Relaxed structures from a DFT study of the reaction CO* → C* + O* on Rh(211) precovered with 7.5 O per nm²

They can include metastable forms and reference structures, such as a clean host or a free molecule. Learned potentials proposed many of the starting structures, and made any amorphous part.

A slab (O8Rh72), relaxed in rev-vdW-DF2 with the first 36 atoms held:
80
Lattice="10.4379 0 0 -2.0876 10.227 0 0 0 22.5" pbc="T T F"
Rh 9.394 0.852 6
Rh 7.307 2.557 6
Rh 5.219 4.261 6
Rh 3.131 5.966 6
Rh 1.044 7.67 6
Rh -1.044 9.375 6
Rh 3.479 0 6.778
Rh 1.392 1.704 6.778
Rh -0.696 3.409 6.778
Rh 7.654 5.114 6.778
Rh 5.567 6.818 6.778
Rh 3.479 8.523 6.778
Rh 5.915 0.852 7.556
Rh 3.827 2.557 7.556
Rh 1.74 4.261 7.556
Rh -0.348 5.966 7.556
Rh 8.002 7.67 7.556
Rh 5.915 9.375 7.556
Rh 0 0 8.334
Rh 8.35 1.704 8.334
Rh 6.263 3.409 8.334
Rh 4.175 5.114 8.334
Rh 2.088 6.818 8.334
Rh 0 8.523 8.334
Rh 2.436 0.852 9.112
Rh 0.348 2.557 9.112
Rh 8.698 4.261 9.112
Rh 6.611 5.966 9.112
Rh 4.523 7.67 9.112
Rh 2.436 9.375 9.112
Rh 6.959 0 9.89
Rh 4.871 1.704 9.89
Rh 2.783 3.409 9.89
Rh 0.696 5.114 9.89
Rh -1.392 6.818 9.89
Rh 6.959 8.523 9.89
Rh 9.4 0.875 10.619
Rh 3.123 5.969 10.628
Rh -1.054 9.356 10.625
Rh 7.281 2.552 10.682
Rh 5.2 4.252 10.661
Rh 1.023 7.654 10.706
Rh 1.398 1.695 11.42
Rh 9.729 3.402 11.432
Rh 7.646 5.092 11.398
Rh 5.575 6.808 11.415
Rh 3.466 8.506 11.433
Rh 1.377 10.206 11.39
Rh 5.943 0.82 12.184
Rh 3.818 2.557 12.162
Rh 1.729 4.254 12.201
Rh -0.329 5.938 12.193
Rh 7.99 7.667 12.184
Rh 5.932 9.379 12.165
Rh -0.01 0.05 12.901
Rh 8.347 1.71 13.019
Rh 4.16 5.176 12.981
Rh 6.181 3.426 13.082
Rh 2.044 6.815 13.064
Rh -0.078 8.517 13.064
Rh 2.433 0.827 13.738
Rh 0.319 2.482 13.715
Rh 6.659 5.968 13.74
Rh 2.411 9.352 13.721
Rh 8.668 4.179 13.77
Rh 4.601 7.704 13.831
Rh 7.027 0.038 14.47
O 3.379 6.277 14.469
Rh 4.917 1.544 14.566
Rh 3.045 3.435 14.62
Rh 7.221 8.679 14.614
Rh 0.76 5.011 14.679
Rh 9.028 6.719 14.679
O 5.03 3.454 14.825
O -1.241 8.701 14.763
O 3.675 0.153 15.196
O 7.825 5.228 15.199
O 1.222 3.225 15.31
O 5.453 8.651 15.418
O 0.22 6.435 15.691
